Relaxed point defects in ScNi4Ge2 (P42/mnm)

Each is one defect in a periodic cell, named by the atoms that it adds and removes. Nearby atoms may have rearranged, and its site needn't be the most stable one. Unless it was free, the lattice is the bulk crystal's, which may come from another functional.

One interstitial Be atom (BeGe24Ni48Sc12), relaxed in r2SCAN with the lattice free:
85
Lattice="-7.0878 -7.0364 0 -7.0946 7.0433 0 0 0 -11.1771" pbc="T T T"
Ni -11.548 0.707 -9.472
Ni -2.451 -0.686 -9.361
Ge -8.706 1.577 -9.353
Sc -10.614 -3.507 -9.321
Ni -7.705 -2.472 -9.252
Ge -12.573 -1.468 -9.331
Ge -5.576 -1.495 -9.292
Ni -9.469 -0.656 -9.292
Ni -4.606 0.626 -9.317
Ge -1.554 1.498 -9.311
Ni -6.434 2.404 -9.275
Ni -7.663 4.631 -9.331
Ni -6.474 -4.65 -9.23
Sc -3.629 -3.417 -9.061
Ni -11.226 -1.058 -7.467
Sc -7.11 0.025 -7.468
Ni -2.908 1.058 -7.458
Ni -8.156 2.91 -7.463
Ni -5.952 4.161 -7.478
Ni -8.195 -4.164 -7.441
Ni -5.972 -2.929 -7.429
Ge -9.077 -2 -7.419
Ni -4.16 -1.111 -7.435
Sc -14.16 -0.007 -7.448
Ni -9.971 1.111 -7.428
Ge -12.162 1.912 -7.445
Ge -5.07 1.975 -7.447
Ge -9.036 5.089 -7.443
Ni -6.456 -4.645 -5.59
Ni -7.703 -2.45 -5.59
Ge -12.589 -1.543 -5.59
Ge -5.551 -1.535 -5.59
Ni -9.5 -0.605 -5.59
Ni -2.443 -0.629 -5.59
Ni -11.706 0.606 -5.59
Ni -4.637 0.62 -5.59
Ge -1.544 1.516 -5.59
Ge -8.598 1.568 -5.59
Ni -6.431 2.457 -5.59
Sc -10.623 3.528 -5.59
Sc -3.542 3.497 -5.59
Ni -7.676 4.623 -5.59
Ni -5.972 -2.929 -3.752
Ge -9.077 -2 -3.761
Ni -9.971 1.111 -3.753
Ni -8.195 -4.164 -3.74
Ni -11.226 -1.058 -3.714
Ni -4.16 -1.111 -3.746
Sc -14.16 -0.007 -3.732
Sc -7.11 0.025 -3.713
Ni -2.908 1.058 -3.723
Ge -12.162 1.912 -3.735
Ge -5.07 1.975 -3.734
Ni -8.156 2.91 -3.718
Ni -5.952 4.161 -3.702
Ge -9.036 5.089 -3.738
Sc -3.629 -3.417 -2.119
Ni -6.474 -4.65 -1.951
Sc -10.614 -3.507 -1.86
Ni -7.705 -2.472 -1.929
Ge -12.573 -1.468 -1.85
Ge -5.576 -1.495 -1.888
Ni -9.469 -0.656 -1.889
Ni -4.606 0.626 -1.864
Ge -1.554 1.498 -1.87
Ni -6.434 2.404 -1.906
Ni -7.663 4.631 -1.85
Ni -2.451 -0.687 -1.82
Ge -8.706 1.577 -1.828
Ni -11.548 0.707 -1.708
Ge -5.302 -4.967 -0.002
Ni -8.124 -4.207 -0.002
Ni -6.114 -2.795 -0.002
Ge -8.962 -2.021 -0.002
Ni -11.174 -1.295 -0.002
Ni -4.198 -1.077 -0.002
Sc -7.035 0.041 -0.002
Be -9.914 0.374 -0.002
Ni -2.908 1.08 -0.002
Ge -5.074 1.99 -0.002
Ni -10.147 2.44 -0.002
Ni -7.867 2.857 -0.002
Ni -5.914 4.148 -0.002
Ge -9.189 4.842 -0.002
Sc -7.19 6.919 -0.002
